Relaxed structures from a DFT study of the reaction Zn (adatom) + In (top layer) → Zn (top layer) + In (adatom) (an adatom's exchange into the top layer) on clean InP(110)

They can include metastable forms and reference structures, such as a clean host or a free molecule. Learned potentials proposed many of the starting structures, and made any amorphous part.

A slab (H12In30P30Zn), relaxed in r2SCAN+rVV10 with the first 24 atoms held:
73
Lattice="12.4857 0 0 0 11.7716 0 0 0 22.5" pbc="T T F"
H 0 1.01 6
H 4.162 1.01 6
H 8.324 1.01 6
H 0 6.896 6
H 4.162 6.896 6
H 8.324 6.896 6
H 2.081 3.589 6.261
H 6.243 3.589 6.261
H 10.405 3.589 6.261
H 2.081 9.475 6.261
H 6.243 9.475 6.261
H 10.405 9.475 6.261
In 0 0 7.429
In 4.162 0 7.429
In 8.324 0 7.429
P 2.081 4.414 7.429
P 6.243 4.414 7.429
P 10.405 4.414 7.429
In 0 5.886 7.429
In 4.162 5.886 7.429
In 8.324 5.886 7.429
P 2.081 10.3 7.429
P 6.243 10.3 7.429
P 10.405 10.3 7.429
P 4.159 1.406 9.52
P 8.331 1.394 9.529
P 12.482 1.386 9.537
In 2.069 2.867 9.483
In 6.251 2.866 9.48
In 10.409 2.871 9.483
P 4.161 7.269 9.526
P 8.329 7.273 9.542
P 12.484 7.271 9.541
In 2.083 8.745 9.475
In 6.24 8.739 9.464
In 10.41 8.754 9.485
P 6.247 10.234 11.544
P 2.064 4.291 11.602
P 6.249 4.29 11.595
P 10.399 4.281 11.617
In 4.152 5.75 11.557
In 8.326 5.776 11.589
In 12.476 5.779 11.591
P 2.081 10.196 11.587
P 10.42 10.201 11.605
In 0.015 11.698 11.605
In 4.146 11.695 11.561
In 8.345 11.69 11.581
P 4.155 1.446 13.632
P 4.154 7.205 13.608
In 6.193 8.703 13.584
P 0.045 1.409 13.706
P 8.293 1.376 13.693
P 0.005 7.269 13.675
P 8.308 7.269 13.681
In 2.115 8.708 13.698
In 10.4 8.72 13.722
In 10.41 2.838 13.78
In 6.229 2.933 13.799
In 2.115 2.977 13.836
In 8.386 11.243 15.33
In 4.041 11.341 15.255
In 12.474 11.251 15.319
In 0.049 5.397 15.376
In 8.33 5.362 15.354
In 4.239 5.757 15.777
P 6.148 10.063 15.833
P 6.246 4.163 16.002
P 10.435 4.154 15.977
P 2.165 4.255 16.04
P 2.079 9.984 15.955
P 10.414 9.964 15.991
Zn 5.006 8.093 16.691

A slab (H12In30P30Zn), relaxed in r2SCAN+rVV10 with the first 24 atoms held:
73
Lattice="12.4857 0 0 0 11.7716 0 0 0 22.5" pbc="T T F"
H 0 1.01 6
H 4.162 1.01 6
H 8.324 1.01 6
H 0 6.896 6
H 4.162 6.896 6
H 8.324 6.896 6
H 2.081 3.589 6.261
H 6.243 3.589 6.261
H 10.405 3.589 6.261
H 2.081 9.475 6.261
H 6.243 9.475 6.261
H 10.405 9.475 6.261
In 0 0 7.429
In 4.162 0 7.429
In 8.324 0 7.429
P 2.081 4.414 7.429
P 6.243 4.414 7.429
P 10.405 4.414 7.429
In 0 5.886 7.429
In 4.162 5.886 7.429
In 8.324 5.886 7.429
P 2.081 10.3 7.429
P 6.243 10.3 7.429
P 10.405 10.3 7.429
P 4.161 1.409 9.512
P 8.325 1.391 9.534
P 12.483 1.392 9.533
In 2.073 2.872 9.481
In 6.25 2.873 9.481
In 10.404 2.871 9.485
P 8.329 7.272 9.537
P 12.479 7.272 9.537
In 2.082 8.737 9.467
In 6.241 8.736 9.466
In 10.404 8.753 9.479
P 4.161 7.26 9.552
In 4.161 11.683 11.538
P 2.068 4.3 11.594
P 6.255 4.3 11.595
P 10.404 4.281 11.617
In 4.161 5.765 11.614
In 8.331 5.782 11.589
In 12.477 5.782 11.588
P 2.083 10.2 11.566
P 6.239 10.199 11.566
P 10.404 10.197 11.596
In -0.001 11.682 11.585
In 8.322 11.681 11.586
P 4.161 1.464 13.577
In 2.114 8.691 13.645
In 6.208 8.691 13.644
P 0.026 1.377 13.69
P 8.295 1.377 13.69
P 0.002 7.267 13.676
P 8.32 7.268 13.676
In 10.404 8.721 13.716
In 10.404 2.839 13.783
In 2.081 2.935 13.797
In 6.24 2.935 13.799
P 4.161 7.181 13.756
In 4.159 11.383 15.208
Zn 4.159 5.346 15.285
In 0.05 5.356 15.349
In 8.271 5.356 15.348
In 8.358 11.239 15.323
In 12.45 11.238 15.324
P 2.147 10.04 15.878
P 6.174 10.042 15.876
P 10.403 4.163 15.97
P 2.201 4.251 15.951
P 6.119 4.253 15.952
P 10.404 9.956 15.992
In 4.169 8.03 16.793
